Relaxed structures: Cmc21 Bi2SiO5(100) on Pa-3 PtP2(110)

3 cells of Bi2SiO5(100) on 2 of PtP2(110), with [010] along [001]; the film is strained by +4.5% and +1.4% in the plane and −2.5% along its normal. The learned potential PET-MAD placed the film on the substrate, for up to three pairs of terminations. DFT then relaxed up to 6 Å on each side of the interface, with the rest of the substrate held and the rest of the film rigid, and the same atoms of each slab alone.

The strained slab of Cmc21 Bi2SiO5(100) alone (36 Bi, 90 O and 18 Si atoms), relaxed in r2SCAN+rVV10:
144
Lattice="5.7128 0 0 0 16.1584 0 0 0 35.84" pbc="T T F"
O 2.415 1.459 6.867
O 1.8 4.153 6.864
O 2.416 6.845 6.868
O 1.799 9.539 6.864
O 2.416 12.231 6.868
O 1.8 14.925 6.864
Bi 1.15 0.349 7.98
Bi 3.059 3.043 7.984
Bi 1.15 5.735 7.98
Bi 3.06 8.43 7.984
Bi 1.15 11.121 7.98
Bi 3.06 13.816 7.984
O 2.946 0.012 9.278
O 1.254 2.709 9.267
O 2.945 5.398 9.278
O 1.255 8.095 9.267
O 2.945 10.784 9.278
O 1.255 13.482 9.267
O 4.89 1.502 10.404
O 5.03 4.195 10.412
O 4.89 6.888 10.404
O 5.03 9.581 10.412
O 4.89 12.274 10.404
O 5.03 14.967 10.412
Si 3.977 0.111 10.516
Si 0.231 2.804 10.511
Si 3.977 5.498 10.515
Si 0.231 8.19 10.512
Si 3.977 10.884 10.516
Si 0.231 13.576 10.512
O 0.972 2.728 11.942
O 0.971 8.114 11.943
O 0.972 13.5 11.944
O 3.243 0.045 11.952
O 3.244 5.432 11.951
O 3.244 10.818 11.952
Bi 0.918 0.507 12.962
Bi 3.334 3.186 12.986
Bi 0.918 5.893 12.962
Bi 3.334 8.572 12.986
Bi 0.918 11.279 12.962
Bi 3.334 13.958 12.986
O 5.061 1.676 14.199
O 2.022 4.367 14.245
O 4.88 4.356 14.205
O 5.061 7.062 14.199
O 4.88 9.742 14.205
O 2.022 9.753 14.245
O 5.061 12.448 14.199
O 2.022 15.139 14.245
O 4.88 15.128 14.205
O 2.202 1.669 14.251
O 2.202 7.055 14.251
O 2.202 12.441 14.251
Bi 3.777 0.502 15.483
Bi 0.482 3.185 15.468
Bi 3.777 5.888 15.483
Bi 0.482 8.571 15.468
Bi 3.777 11.274 15.483
Bi 0.482 13.957 15.468
O 0.293 0.032 16.549
O 3.935 2.717 16.549
O 0.293 5.418 16.549
O 3.935 8.103 16.549
O 0.293 10.804 16.549
O 3.935 13.489 16.549
Si 1.127 0.13 17.92
O 2.001 1.549 17.921
Si 3.094 2.828 17.916
O 2.239 4.256 17.919
Si 1.127 5.516 17.92
O 2.001 6.936 17.921
Si 3.094 8.214 17.916
O 2.239 9.642 17.919
Si 1.127 10.902 17.92
O 2.001 12.322 17.921
Si 3.094 13.6 17.916
O 2.239 15.028 17.919
O 0.287 0.031 19.288
O 3.942 2.716 19.279
O 0.287 5.417 19.288
O 3.942 8.102 19.279
O 0.287 10.803 19.288
O 3.942 13.489 19.279
Bi 3.775 0.507 20.344
Bi 3.775 5.893 20.344
Bi 3.775 11.279 20.344
Bi 0.478 3.186 20.367
Bi 0.478 8.572 20.367
Bi 0.478 13.958 20.367
O 2.205 1.676 21.58
O 5.059 1.669 21.633
O 2.024 4.356 21.587
O 4.878 4.367 21.627
O 2.205 7.062 21.58
O 5.059 7.055 21.633
O 2.024 9.742 21.587
O 4.878 9.753 21.627
O 2.205 12.448 21.58
O 5.059 12.441 21.633
O 2.024 15.128 21.587
O 4.878 15.139 21.627
Bi 3.338 3.185 22.85
Bi 3.338 8.571 22.85
Bi 3.338 13.957 22.85
Bi 0.92 0.502 22.864
Bi 0.92 5.888 22.864
Bi 0.92 11.274 22.864
O 3.246 0.024 23.899
O 0.97 2.711 23.901
O 3.246 5.41 23.899
O 0.97 8.097 23.901
O 3.246 10.796 23.899
O 0.97 13.483 23.901
Si 3.982 0.097 25.331
Si 0.233 2.79 25.332
Si 3.982 5.483 25.331
Si 0.233 8.176 25.332
Si 3.982 10.87 25.331
Si 0.233 13.563 25.332
O 4.882 1.498 25.445
O 5.048 4.192 25.441
O 4.882 6.884 25.445
O 5.048 9.578 25.441
O 4.882 12.27 25.445
O 5.048 14.964 25.441
O 2.948 -0.001 26.569
O 1.265 2.69 26.571
O 2.948 5.385 26.569
O 1.265 8.077 26.571
O 2.948 10.771 26.569
O 1.265 13.463 26.571
Bi 1.163 0.339 27.854
Bi 3.052 3.031 27.854
Bi 1.163 5.725 27.854
Bi 3.052 8.417 27.854
Bi 1.163 11.111 27.854
Bi 3.052 13.803 27.854
O 2.432 1.444 28.984
O 1.778 4.135 28.982
O 2.432 6.83 28.984
O 1.778 9.521 28.982
O 2.432 12.216 28.984
O 1.778 14.907 28.982
